Relaxed structures from a DFT study of an adlayer of EtCp on Al/Co-terminated CoAl(110)

They can include metastable forms and reference structures, such as a clean host or a free molecule. Learned potentials proposed many of the starting structures, and made any amorphous part.

A slab (Al56C14Co56H18), relaxed in rev-vdW-DF2 with the first 56 atoms held:
144
Lattice="13.9062 0 0 -4.6354 11.472 0 0 0 27.5" pbc="T T F"
Al 0 0 6
Al 6.953 0 6
Co 4.635 0.819 6
Co 11.589 0.819 6
Al 2.318 1.639 6
Al 9.271 1.639 6
Co 0 2.458 6
Co 6.953 2.458 6
Al 4.635 3.278 6
Al 11.589 3.278 6
Co 2.318 4.097 6
Co 9.271 4.097 6
Al 0 4.917 6
Al 6.953 4.917 6
Co -2.318 5.736 6
Co 4.635 5.736 6
Al 2.318 6.555 6
Al 9.271 6.555 6
Co 0 7.375 6
Co 6.953 7.375 6
Al -2.318 8.194 6
Al 4.635 8.194 6
Co 2.318 9.014 6
Co 9.271 9.014 6
Al 0 9.833 6
Al 6.953 9.833 6
Co -2.318 10.653 6
Co 4.635 10.653 6
Al 3.477 0 8.007
Al 10.43 0 8.007
Co 1.159 0.819 8.007
Co 8.112 0.819 8.007
Al 5.794 1.639 8.007
Al 12.747 1.639 8.007
Co 3.477 2.458 8.007
Co 10.43 2.458 8.007
Al 1.159 3.278 8.007
Al 8.112 3.278 8.007
Co -1.159 4.097 8.007
Co 5.794 4.097 8.007
Al 3.477 4.917 8.007
Al 10.43 4.917 8.007
Co 1.159 5.736 8.007
Co 8.112 5.736 8.007
Al -1.159 6.555 8.007
Al 5.794 6.555 8.007
Co 3.477 7.375 8.007
Co 10.43 7.375 8.007
Al 1.159 8.194 8.007
Al 8.112 8.194 8.007
Co -1.159 9.014 8.007
Co 5.794 9.014 8.007
Al -3.477 9.833 8.007
Al 3.477 9.833 8.007
Co 1.159 10.653 8.007
Co 8.112 10.653 8.007
Al 6.953 0.002 10.002
Co 4.642 0.817 9.986
Co 11.579 0.836 10.035
Al 2.324 1.639 9.989
Al 9.269 1.644 10.033
Co -0.021 2.469 10.024
Co 6.959 2.453 9.983
Al 4.64 3.27 10.002
Co 2.31 4.114 9.992
Co 9.278 4.089 10.001
Al 6.953 4.917 9.997
Co -2.31 5.719 9.992
Co 4.628 5.745 10.001
Al 9.266 6.564 10.002
Co 0.021 7.364 10.023
Co 6.947 7.38 9.983
Al -2.324 8.194 9.989
Al 4.638 8.189 10.033
Co 2.327 8.997 10.035
Co 9.265 9.016 9.986
Al -0.001 9.84 10.009
Al 6.953 9.832 10.002
Co -2.318 10.653 9.975
Co 4.636 10.653 9.975
Al 9.272 11.465 10.009
Al 11.584 3.275 10.069
Al 0 4.917 10.057
Al 2.322 6.559 10.069
Co 1.215 0.805 11.899
Co 8.082 0.809 11.938
Co 3.469 2.447 11.921
Co 5.803 4.101 11.917
Co 8.104 5.732 11.917
Co 10.437 7.386 11.921
Co -1.215 9.029 11.899
Co 5.824 9.024 11.937
Co 8.115 10.596 11.937
Co 1.156 10.709 11.937
Al 1.175 3.262 12.039
Al -1.174 6.571 12.039
Al 3.479 0.003 12.107
Al 12.808 1.557 12.107
Al 5.778 1.67 12.124
Co 10.408 2.476 12.09
Al 8.089 3.282 12.078
Co -1.19 4.09 12.083
Al 3.506 4.87 12.053
Al 10.4 4.963 12.053
Co 1.19 5.743 12.083
Al 5.818 6.551 12.077
Co 3.498 7.358 12.09
Al 8.128 8.163 12.124
Al 1.099 8.276 12.107
Al -3.479 9.83 12.106
Al 3.497 9.84 12.06
Al 5.774 11.465 12.06
C 11.014 1.992 14.04
C -0.95 3.336 14.008
C 10.586 3.369 13.969
C 11.816 4.225 13.958
C 2.091 5.608 13.958
C 0.95 6.497 14.008
C 3.32 6.464 13.969
C 2.892 7.841 14.039
C 12.496 1.924 14.157
C 1.41 7.909 14.157
H 8.301 10.614 14.19
H 0.968 10.692 14.19
H 10.39 1.236 14.524
H -0.019 3.636 14.502
H 9.677 3.718 14.467
H 2.099 4.64 14.469
H -2.099 5.193 14.469
H 4.23 6.116 14.466
H 0.02 6.198 14.502
H 3.516 8.597 14.524
H 0.339 1.122 15.086
H -0.34 8.712 15.085
C 13.15 1.052 15.208
C 0.755 8.781 15.208
C 1.181 10.241 15.188
C 8.089 11.064 15.189
H 2.259 10.37 15.372
H 7.012 10.935 15.374
H 8.639 10.472 15.936
H 0.633 10.833 15.936
H 12.918 1.477 16.209
H 0.987 8.357 16.208

A slab (Al56C14Co56H18), relaxed in rev-vdW-DF2 with the first 56 atoms held:
144
Lattice="13.9062 0 0 -4.6354 11.472 0 0 0 27.5" pbc="T T F"
Al 0 0 6
Al 6.953 0 6
Co 4.635 0.819 6
Co 11.589 0.819 6
Al 2.318 1.639 6
Al 9.271 1.639 6
Co 0 2.458 6
Co 6.953 2.458 6
Al 4.635 3.278 6
Al 11.589 3.278 6
Co 2.318 4.097 6
Co 9.271 4.097 6
Al 0 4.917 6
Al 6.953 4.917 6
Co -2.318 5.736 6
Co 4.635 5.736 6
Al 2.318 6.555 6
Al 9.271 6.555 6
Co 0 7.375 6
Co 6.953 7.375 6
Al -2.318 8.194 6
Al 4.635 8.194 6
Co 2.318 9.014 6
Co 9.271 9.014 6
Al 0 9.833 6
Al 6.953 9.833 6
Co -2.318 10.653 6
Co 4.635 10.653 6
Al 3.477 0 8.007
Al 10.43 0 8.007
Co 1.159 0.819 8.007
Co 8.112 0.819 8.007
Al 5.794 1.639 8.007
Al 12.747 1.639 8.007
Co 3.477 2.458 8.007
Co 10.43 2.458 8.007
Al 1.159 3.278 8.007
Al 8.112 3.278 8.007
Co -1.159 4.097 8.007
Co 5.794 4.097 8.007
Al 3.477 4.917 8.007
Al 10.43 4.917 8.007
Co 1.159 5.736 8.007
Co 8.112 5.736 8.007
Al -1.159 6.555 8.007
Al 5.794 6.555 8.007
Co 3.477 7.375 8.007
Co 10.43 7.375 8.007
Al 1.159 8.194 8.007
Al 8.112 8.194 8.007
Co -1.159 9.014 8.007
Co 5.794 9.014 8.007
Al -3.477 9.833 8.007
Al 3.477 9.833 8.007
Co 1.159 10.653 8.007
Co 8.112 10.653 8.007
Al -0.001 0.007 10.001
Al 6.959 -0.001 10.029
Co 4.643 0.813 9.977
Co 11.572 0.835 9.99
Al 2.323 1.644 10.011
Co 6.963 2.446 10.026
Co 0.005 2.459 9.982
Al 4.628 3.276 9.995
Al 11.59 3.273 10.026
Co 2.325 4.095 9.986
Co 9.27 4.082 10.03
Al 0.011 4.912 9.992
Al 6.944 4.922 10.008
Co -2.319 5.748 9.991
Co 4.626 5.742 9.985
Al 2.319 6.554 10.005
Al 9.276 6.558 10.029
Co -0.007 7.388 9.996
Co 6.955 7.367 9.983
Al 4.634 8.193 10.005
Co 2.313 9.018 9.983
Co 9.292 9.002 10.024
Al -0.002 9.827 10.029
Al 6.95 9.825 9.986
Co -2.31 10.64 10.035
Co 4.623 10.663 9.998
Al 9.266 1.641 10.07
Al -2.317 8.197 10.076
Co 1.144 0.875 11.935
Co 3.49 2.474 11.94
Co -1.116 4.113 11.917
Co 5.722 4.119 11.9
Co 1.159 5.732 11.916
Co 8.077 5.775 11.942
Co 3.47 7.375 11.934
Co 5.799 9.015 11.92
Co 1.166 10.643 11.939
Co 8.061 10.67 11.885
Al 12.746 1.653 12.046
Al 10.45 4.91 12.019
Al 3.487 0.029 12.057
Co 8.117 0.805 12.086
Al 5.774 1.644 12.072
Co 10.431 2.451 12.089
Al 1.18 3.302 12.128
Al 8.035 3.344 12.096
Al 3.452 4.93 12.149
Al -1.126 6.529 12.053
Al 5.764 6.575 12.103
Co 10.442 7.357 12.095
Al 1.176 8.176 12.077
Al 8.092 8.216 12.067
Co -1.143 9.006 12.092
Al 3.486 9.806 12.081
Al -3.538 9.91 12.103
Al 5.8 11.442 12.053
C 9.027 0.696 13.965
C 7.881 1.574 14.016
C 10.252 1.559 13.968
C 9.814 2.934 14.032
C -2.559 7.251 13.972
C -1.329 8.107 13.97
C 10.207 8.136 14.022
C -1.758 9.484 14.037
C 8.329 2.992 14.148
H 7.888 5.758 14.135
H 0.921 0.861 14.187
C -3.241 9.55 14.156
H 11.164 1.22 14.468
H 6.957 1.265 14.514
H 10.432 3.691 14.522
H 11.356 6.287 14.487
H -0.419 7.761 14.469
H 9.277 7.838 14.515
H -1.137 10.242 14.523
H 4.401 11.201 14.477
H 6.574 3.793 15.067
H 8.917 10.341 15.095
C 1.155 0.414 15.181
C 7.668 3.869 15.19
C 8.088 5.33 15.15
C -3.894 10.422 15.209
H 2.233 0.554 15.349
H 9.161 5.462 15.358
H 0.614 1.001 15.939
H 7.523 5.936 15.874
H 7.901 3.462 16.197
H -3.652 10.002 16.209

A slab (Al56C21Co56H27), relaxed in rev-vdW-DF2 with the first 56 atoms held:
160
Lattice="13.9062 0 0 -4.6354 11.472 0 0 0 27.5" pbc="T T F"
Al 0 0 6
Al 6.953 0 6
Co 4.635 0.819 6
Co 11.589 0.819 6
Al 2.318 1.639 6
Al 9.271 1.639 6
Co 0 2.458 6
Co 6.953 2.458 6
Al 4.635 3.278 6
Al 11.589 3.278 6
Co 2.318 4.097 6
Co 9.271 4.097 6
Al 0 4.917 6
Al 6.953 4.917 6
Co -2.318 5.736 6
Co 4.635 5.736 6
Al 2.318 6.555 6
Al 9.271 6.555 6
Co 0 7.375 6
Co 6.953 7.375 6
Al -2.318 8.194 6
Al 4.635 8.194 6
Co 2.318 9.014 6
Co 9.271 9.014 6
Al 0 9.833 6
Al 6.953 9.833 6
Co -2.318 10.653 6
Co 4.635 10.653 6
Al 3.477 0 8.007
Al 10.43 0 8.007
Co 1.159 0.819 8.007
Co 8.112 0.819 8.007
Al 5.794 1.639 8.007
Al 12.747 1.639 8.007
Co 3.477 2.458 8.007
Co 10.43 2.458 8.007
Al 1.159 3.278 8.007
Al 8.112 3.278 8.007
Co -1.159 4.097 8.007
Co 5.794 4.097 8.007
Al 3.477 4.917 8.007
Al 10.43 4.917 8.007
Co 1.159 5.736 8.007
Co 8.112 5.736 8.007
Al -1.159 6.555 8.007
Al 5.794 6.555 8.007
Co 3.477 7.375 8.007
Co 10.43 7.375 8.007
Al 1.159 8.194 8.007
Al 8.112 8.194 8.007
Co -1.159 9.014 8.007
Co 5.794 9.014 8.007
Al -3.477 9.833 8.007
Al 3.477 9.833 8.007
Co 1.159 10.653 8.007
Co 8.112 10.653 8.007
Al -0.002 0.009 10
Al 6.958 0.003 10.022
Co 4.642 0.809 9.972
Co 11.574 0.838 9.988
Al 2.32 1.639 9.996
Co 6.973 2.442 10.022
Co 0.002 2.467 9.977
Al 4.635 3.265 9.987
Al 11.592 3.276 10.022
Co 2.319 4.111 10.007
Co 9.273 4.082 10.028
Al 0.017 4.92 10.022
Al 6.951 4.92 9.988
Co -2.32 5.747 9.989
Co 4.617 5.745 9.99
Al 9.27 6.557 10.017
Co 0.001 7.374 10.007
Co 6.948 7.373 9.977
Al 4.629 8.189 10.027
Co 2.321 9.004 9.984
Co 9.287 9.003 10.021
Al -0.011 9.835 10.023
Al 6.948 9.827 9.987
Co -2.315 10.637 10.037
Co 4.625 10.661 9.997
Al 9.271 1.643 10.068
Al 2.323 6.556 10.054
Al -2.325 8.197 10.068
Co 1.154 0.88 11.928
Co 3.473 2.446 11.915
Co -1.138 4.109 11.926
Co 5.764 4.114 11.871
Co 8.069 5.769 11.926
Co 5.801 9.022 11.939
Co 1.163 10.665 11.931
Co 8.061 10.673 11.885
Al 12.754 1.646 12.049
Al 10.435 4.917 12.013
Al -1.157 6.535 12.022
Al 5.772 6.563 12.046
Al 8.094 8.216 12.048
Al 1.133 8.252 12.001
Al 3.471 9.831 12.036
Al 5.806 11.456 12.041
Al 3.487 0.017 12.063
Co 8.126 0.809 12.089
Al 5.772 1.652 12.062
Co 10.443 2.463 12.089
Al 1.171 3.297 12.078
Al 8.048 3.34 12.107
Al 3.516 4.864 12.106
Co 1.174 5.78 12.091
Co 3.468 7.387 12.092
Co 10.405 7.354 12.076
Co -1.176 8.988 12.1
Al -3.546 9.92 12.11
C 1.898 6.967 13.83
C -1.418 8.03 13.948
C 9.064 0.694 13.957
C 7.909 1.563 14.017
C 10.282 1.568 13.964
C 9.831 2.939 14.034
C -2.666 7.203 13.953
C 10.12 8.114 14.003
C -1.818 9.421 14.04
C 1.454 5.594 14.117
C 3.355 7.093 14.122
C 8.345 2.984 14.158
H 7.857 5.754 14.23
H 1.29 7.81 14.202
H 5.676 8.868 14.23
C -3.299 9.515 14.161
H 0.954 0.847 14.302
H 6.99 1.242 14.517
H 11.197 1.234 14.462
H 10.443 3.7 14.526
C 3.742 5.731 14.543
H 11.23 6.238 14.47
H -0.543 7.666 14.493
H 9.18 7.83 14.486
H -1.183 10.153 14.545
H 4.446 11.203 14.472
C 2.653 4.888 14.573
H 0.483 5.375 14.568
H 3.241 9.152 14.745
H 4.757 5.444 14.823
H 2.679 3.833 14.852
H 6.592 3.74 15.112
C 3.763 8.228 15.06
H 8.871 10.333 15.098
C 7.687 3.829 15.227
C 8.089 5.298 15.222
C 5.256 8.494 15.19
C -3.94 10.37 15.236
C 1.155 0.349 15.275
H 9.166 5.431 15.405
H 2.236 0.441 15.464
H 5.815 7.582 15.453
H 7.547 5.868 15.992
H 5.461 9.251 15.964
H 0.626 0.914 16.058
H 3.361 7.981 16.066
H 7.932 3.399 16.222
H -3.733 9.902 16.223

A slab (Al56C21Co56H27), relaxed in rev-vdW-DF2 with the first 56 atoms held:
160
Lattice="13.9062 0 0 -4.6354 11.472 0 0 0 27.5" pbc="T T F"
Al 0 0 6
Al 6.953 0 6
Co 4.635 0.819 6
Co 11.589 0.819 6
Al 2.318 1.639 6
Al 9.271 1.639 6
Co 0 2.458 6
Co 6.953 2.458 6
Al 4.635 3.278 6
Al 11.589 3.278 6
Co 2.318 4.097 6
Co 9.271 4.097 6
Al 0 4.917 6
Al 6.953 4.917 6
Co -2.318 5.736 6
Co 4.635 5.736 6
Al 2.318 6.555 6
Al 9.271 6.555 6
Co 0 7.375 6
Co 6.953 7.375 6
Al -2.318 8.194 6
Al 4.635 8.194 6
Co 2.318 9.014 6
Co 9.271 9.014 6
Al 0 9.833 6
Al 6.953 9.833 6
Co -2.318 10.653 6
Co 4.635 10.653 6
Al 3.477 0 8.007
Al 10.43 0 8.007
Co 1.159 0.819 8.007
Co 8.112 0.819 8.007
Al 5.794 1.639 8.007
Al 12.747 1.639 8.007
Co 3.477 2.458 8.007
Co 10.43 2.458 8.007
Al 1.159 3.278 8.007
Al 8.112 3.278 8.007
Co -1.159 4.097 8.007
Co 5.794 4.097 8.007
Al 3.477 4.917 8.007
Al 10.43 4.917 8.007
Co 1.159 5.736 8.007
Co 8.112 5.736 8.007
Al -1.159 6.555 8.007
Al 5.794 6.555 8.007
Co 3.477 7.375 8.007
Co 10.43 7.375 8.007
Al 1.159 8.194 8.007
Al 8.112 8.194 8.007
Co -1.159 9.014 8.007
Co 5.794 9.014 8.007
Al -3.477 9.833 8.007
Al 3.477 9.833 8.007
Co 1.159 10.653 8.007
Co 8.112 10.653 8.007
Al -0.002 0.01 9.998
Al 6.959 -0.001 10.024
Co 4.64 0.806 9.975
Co 11.576 0.837 9.993
Al 2.317 1.638 9.989
Co 6.975 2.443 10.025
Co -0.005 2.47 9.978
Al 4.636 3.267 9.992
Al 11.587 3.275 10.029
Co 2.317 4.111 10.012
Co 9.278 4.087 10.035
Al 0.013 4.916 10.025
Al 6.955 4.924 9.996
Co -2.324 5.749 9.986
Co 4.62 5.741 9.996
Al 9.276 6.567 10.033
Co -0.002 7.372 9.998
Co 6.955 7.372 9.979
Al 4.634 8.186 10.026
Co 2.326 9.001 9.982
Co 9.284 9.01 9.994
Al -0.012 9.834 10.02
Al 6.953 9.827 9.982
Co -2.317 10.64 10.013
Co 4.626 10.659 9.996
Al 9.272 1.642 10.073
Al 2.32 6.548 10.052
Al -2.326 8.2 10.053
Co 1.172 0.851 11.916
Co 3.467 2.431 11.908
Co -1.153 4.099 11.935
Co 5.77 4.114 11.88
Co 8.086 5.779 11.94
Co 5.818 9.024 11.919
Co 1.159 10.647 11.926
Co 8.088 10.648 11.886
Al 10.437 4.931 12.046
Al -1.141 6.523 11.999
Al 1.137 8.229 11.988
Al 3.485 9.816 12.05
Al 5.815 11.444 12.045
Al 3.473 0.002 12.085
Co 8.12 0.801 12.086
Al 5.771 1.644 12.055
Al 12.772 1.623 12.068
Co 10.445 2.447 12.097
Al 1.163 3.279 12.072
Al 8.058 3.343 12.112
Al 3.519 4.854 12.134
Co 1.174 5.76 12.107
Al 5.778 6.571 12.066
Co 3.458 7.356 12.061
Co 10.44 7.404 12.091
Al 8.114 8.21 12.072
Co -1.175 8.992 12.074
Al -3.53 9.91 12.116
C 1.783 6.905 13.866
C -1.768 7.892 13.86
C 9.035 0.676 13.961
C 10.257 1.543 13.971
C 7.885 1.55 14.016
C 9.813 2.916 14.045
C 3.25 6.977 14.079
C 10.683 7.771 14.127
C -1.378 9.281 14.114
C 8.328 2.968 14.165
C 1.346 5.547 14.182
H -1.122 7.077 14.228
H 1.179 7.76 14.216
H 7.951 5.749 14.3
H 6.962 1.233 14.511
H 11.168 1.203 14.471
H 2.03 2.765 14.546
H 10.429 3.677 14.531
H 3.686 7.863 14.55
H 8.139 9.197 14.463
H -0.396 9.549 14.512
H 4.412 11.178 14.467
H 0.351 5.322 14.575
C 3.62 5.662 14.614
H 10.297 6.864 14.597
C -2.575 9.945 14.631
C 2.513 4.84 14.718
C -3.641 9.066 14.681
H 4.631 5.399 14.928
H 4.473 2.806 15.018
H -2.599 10.984 14.961
H 13.531 0.026 15.107
H 6.568 3.747 15.084
C 7.658 3.804 15.237
C 2.431 3.469 15.308
C 8.093 5.261 15.291
C 8.91 9.33 15.254
H 9.155 5.359 15.563
C 3.746 2.91 15.839
C 8.733 10.716 15.868
H 7.507 5.829 16.031
H 8.692 8.542 15.999
H 1.665 3.491 16.106
H 7.858 3.337 16.225
H 3.595 1.913 16.279
H 7.713 10.836 16.263
H 4.184 3.561 16.612
H 9.44 10.887 16.694

A slab (Al56C21Co56H27), relaxed in rev-vdW-DF2 with the first 56 atoms held:
160
Lattice="13.9062 0 0 -4.6354 11.472 0 0 0 27.5" pbc="T T F"
Al 0 0 6
Al 6.953 0 6
Co 4.635 0.819 6
Co 11.589 0.819 6
Al 2.318 1.639 6
Al 9.271 1.639 6
Co 0 2.458 6
Co 6.953 2.458 6
Al 4.635 3.278 6
Al 11.589 3.278 6
Co 2.318 4.097 6
Co 9.271 4.097 6
Al 0 4.917 6
Al 6.953 4.917 6
Co -2.318 5.736 6
Co 4.635 5.736 6
Al 2.318 6.555 6
Al 9.271 6.555 6
Co 0 7.375 6
Co 6.953 7.375 6
Al -2.318 8.194 6
Al 4.635 8.194 6
Co 2.318 9.014 6
Co 9.271 9.014 6
Al 0 9.833 6
Al 6.953 9.833 6
Co -2.318 10.653 6
Co 4.635 10.653 6
Al 3.477 0 8.007
Al 10.43 0 8.007
Co 1.159 0.819 8.007
Co 8.112 0.819 8.007
Al 5.794 1.639 8.007
Al 12.747 1.639 8.007
Co 3.477 2.458 8.007
Co 10.43 2.458 8.007
Al 1.159 3.278 8.007
Al 8.112 3.278 8.007
Co -1.159 4.097 8.007
Co 5.794 4.097 8.007
Al 3.477 4.917 8.007
Al 10.43 4.917 8.007
Co 1.159 5.736 8.007
Co 8.112 5.736 8.007
Al -1.159 6.555 8.007
Al 5.794 6.555 8.007
Co 3.477 7.375 8.007
Co 10.43 7.375 8.007
Al 1.159 8.194 8.007
Al 8.112 8.194 8.007
Co -1.159 9.014 8.007
Co 5.794 9.014 8.007
Al -3.477 9.833 8.007
Al 3.477 9.833 8.007
Co 1.159 10.653 8.007
Co 8.112 10.653 8.007
Al -0.003 0.005 10.002
Al 6.96 0.008 10.018
Co 4.641 0.813 9.971
Co 11.574 0.837 9.988
Al 2.319 1.639 9.994
Co 6.971 2.446 10.021
Co 0.001 2.464 9.977
Al 4.633 3.27 9.988
Al 11.591 3.274 10.023
Co 2.319 4.109 10
Co 9.271 4.083 10.027
Al 0.016 4.915 10.023
Al 6.947 4.923 9.992
Co -2.317 5.744 9.99
Co 4.614 5.75 9.999
Al 9.271 6.557 10.022
Co 0.002 7.372 10.006
Co 6.95 7.371 9.977
Al 4.629 8.192 10.026
Co 2.321 9.008 9.984
Co 9.29 9 10.026
Al -0.01 9.838 10.021
Al 6.952 9.826 9.981
Co -2.315 10.635 10.039
Co 4.626 10.665 9.992
Al 9.27 1.644 10.069
Al 2.318 6.552 10.05
Al -2.321 8.196 10.071
Co 1.155 0.876 11.924
Co 3.471 2.448 11.912
Co -1.138 4.101 11.93
Co 5.755 4.12 11.878
Co 8.066 5.771 11.932
Co 5.813 9.034 11.918
Co 1.169 10.677 11.924
Co 8.056 10.663 11.887
Al 12.752 1.638 12.049
Al 10.435 4.91 12.011
Al -1.145 6.529 12.026
Al 1.145 8.26 11.995
Al 3.485 9.844 12.031
Al 3.487 0.018 12.063
Co 8.124 0.818 12.089
Al 5.768 1.659 12.064
Co 10.44 2.46 12.089
Al 1.168 3.295 12.08
Al 8.042 3.343 12.104
Al 3.508 4.863 12.123
Co 1.181 5.752 12.085
Al 5.766 6.576 12.06
Co 10.426 7.342 12.081
Co 3.445 7.387 12.07
Al 8.093 8.213 12.068
Co -1.159 8.994 12.098
Al -3.547 9.915 12.119
Al 5.805 11.454 12.051
C 2.093 7.152 13.827
C -2.584 7.196 13.95
C 9.052 0.706 13.962
C 7.901 1.578 14.018
C 10.273 1.575 13.968
C 9.827 2.947 14.034
C -1.359 8.062 13.956
C 10.173 8.071 14.006
C -1.805 9.436 14.045
C 1.521 5.821 14.135
C 3.537 7.104 14.103
C 8.341 2.997 14.157
H 7.864 5.76 14.204
H 1.547 8.046 14.177
C -3.288 9.484 14.162
H 0.881 0.789 14.313
H 11.187 1.238 14.466
H 6.979 1.262 14.515
H 10.441 3.708 14.526
H 11.339 6.228 14.461
H -0.465 7.726 14.488
H 9.249 7.758 14.501
H 4.071 7.964 14.511
H -1.193 10.194 14.541
H 4.431 11.211 14.472
H 2.181 2.936 14.57
H 0.529 5.742 14.587
C 2.619 5.034 14.707
C 3.784 5.772 14.65
H 4.757 5.422 15.003
H 6.585 3.756 15.1
H 8.848 10.229 15.09
C 7.68 3.848 15.22
C 8.079 5.316 15.206
C -3.966 10.306 15.238
C 1.073 0.299 15.292
C 2.462 3.689 15.335
H 9.153 5.454 15.407
H 2.143 0.432 15.516
H 3.44 3.361 15.727
H 0.402 3.872 16.049
H 7.52 5.898 15.955
H 0.495 0.838 16.057
H 7.922 3.423 16.218
H -3.752 9.838 16.223
C 1.411 3.699 16.454
H 1.397 2.737 16.984
H 1.625 4.492 17.186

A slab (Al56C21Co56H27), relaxed in rev-vdW-DF2 with the first 56 atoms held:
160
Lattice="13.9062 0 0 -4.6354 11.472 0 0 0 27.5" pbc="T T F"
Al 0 0 6
Al 6.953 0 6
Co 4.635 0.819 6
Co 11.589 0.819 6
Al 2.318 1.639 6
Al 9.271 1.639 6
Co 0 2.458 6
Co 6.953 2.458 6
Al 4.635 3.278 6
Al 11.589 3.278 6
Co 2.318 4.097 6
Co 9.271 4.097 6
Al 0 4.917 6
Al 6.953 4.917 6
Co -2.318 5.736 6
Co 4.635 5.736 6
Al 2.318 6.555 6
Al 9.271 6.555 6
Co 0 7.375 6
Co 6.953 7.375 6
Al -2.318 8.194 6
Al 4.635 8.194 6
Co 2.318 9.014 6
Co 9.271 9.014 6
Al 0 9.833 6
Al 6.953 9.833 6
Co -2.318 10.653 6
Co 4.635 10.653 6
Al 3.477 0 8.007
Al 10.43 0 8.007
Co 1.159 0.819 8.007
Co 8.112 0.819 8.007
Al 5.794 1.639 8.007
Al 12.747 1.639 8.007
Co 3.477 2.458 8.007
Co 10.43 2.458 8.007
Al 1.159 3.278 8.007
Al 8.112 3.278 8.007
Co -1.159 4.097 8.007
Co 5.794 4.097 8.007
Al 3.477 4.917 8.007
Al 10.43 4.917 8.007
Co 1.159 5.736 8.007
Co 8.112 5.736 8.007
Al -1.159 6.555 8.007
Al 5.794 6.555 8.007
Co 3.477 7.375 8.007
Co 10.43 7.375 8.007
Al 1.159 8.194 8.007
Al 8.112 8.194 8.007
Co -1.159 9.014 8.007
Co 5.794 9.014 8.007
Al -3.477 9.833 8.007
Al 3.477 9.833 8.007
Co 1.159 10.653 8.007
Co 8.112 10.653 8.007
Al 0 0.006 10.025
Al 6.952 0.008 9.996
Co 4.62 0.831 9.987
Co 11.591 0.812 9.975
Al 9.271 1.645 10.005
Co 0.015 2.443 10.028
Co 6.957 2.462 9.977
Al 4.639 3.274 10.023
Al 11.576 3.272 9.98
Co 2.323 4.073 10.027
Co 9.27 4.099 9.977
Al -0.002 4.915 9.994
Al 6.962 4.913 9.987
Co 4.635 5.747 9.992
Co 11.578 5.756 10.002
Al 2.333 6.559 10.006
Al 9.277 6.559 10.035
Co -0.009 7.382 9.987
Co 6.946 7.386 9.993
Co 2.337 9.005 10.021
Co 9.275 9.003 9.997
Al -0.002 9.825 10.005
Al 6.946 9.828 10.028
Co 4.641 10.638 10.031
Co -2.319 10.651 10.001
Al 2.309 1.639 10.074
Al -2.315 8.191 10.054
Al 4.634 8.196 10.077
Co 8.095 0.875 11.924
Co 10.434 2.474 11.93
Co -1.236 4.097 11.879
Co 5.845 4.118 11.915
Co 8.085 5.719 11.921
Co 1.168 5.771 11.886
Co 8.1 10.647 11.946
Co 1.125 10.684 11.892
Al 12.721 1.644 12.048
Al 5.8 1.666 12.037
Al 3.501 4.901 12.024
Al 1.155 8.207 12.029
Al 8.1 8.174 12.04
Al -3.51 9.856 11.998
Al -1.151 11.461 12.026
Al 10.425 0.037 12.055
Co 1.153 0.803 12.122
Co 3.485 2.447 12.08
Al 8.131 3.291 12.136
Al 1.077 3.359 12.119
Al 10.393 4.925 12.065
Al -1.113 6.516 12.075
Al 5.812 6.529 12.057
Co 3.482 7.349 12.104
Co 10.453 7.402 12.114
Co -1.153 9.018 12.06
Co 5.795 9.01 12.095
Al 3.422 9.914 12.104
C -2.8 8.536 13.882
C 2.083 0.705 13.992
C 3.319 1.555 13.958
C 2.898 2.934 14.026
C 4.397 7.256 13.978
C 3.242 8.123 14.024
C 5.613 8.129 13.978
C 5.162 9.5 14.035
C 0.932 1.575 14.121
C 1.418 2.988 14.141
C -1.339 8.684 14.082
H -1.673 4.419 14.203
C 10.737 7.153 14.175
H -3.464 9.338 14.239
C 3.676 9.546 14.156
H 8.316 10.841 14.158
H 7.854 0.859 14.264
H 4.235 1.21 14.448
H 3.521 3.691 14.511
H 4.418 6.29 14.49
H 2.324 7.806 14.528
H 6.527 7.799 14.481
H 5.769 10.272 14.514
H -2.521 11.218 14.517
H 9.756 6.886 14.573
C -0.898 7.375 14.57
H -0.944 9.58 14.573
H 12.774 1.877 14.673
C -1.955 6.487 14.657
H 0.96 3.686 14.849
H 0.127 7.142 14.868
C -0.266 1.268 15.003
H 9.923 4.548 15.146
C -1.861 5.063 15.105
H 1.925 10.318 15.111
C 8.58 11.286 15.147
C 8.071 0.385 15.246
C 3.021 10.392 15.231
H 9.148 0.515 15.432
H 9.376 10.667 15.59
H -0.966 4.945 15.739
C 10.801 4.53 15.812
H 7.695 11.203 15.796
H 7.525 0.95 16.018
H -0.016 1.659 16.01
H 10.951 3.484 16.121
H 3.256 9.944 16.221
H 10.561 5.123 16.708
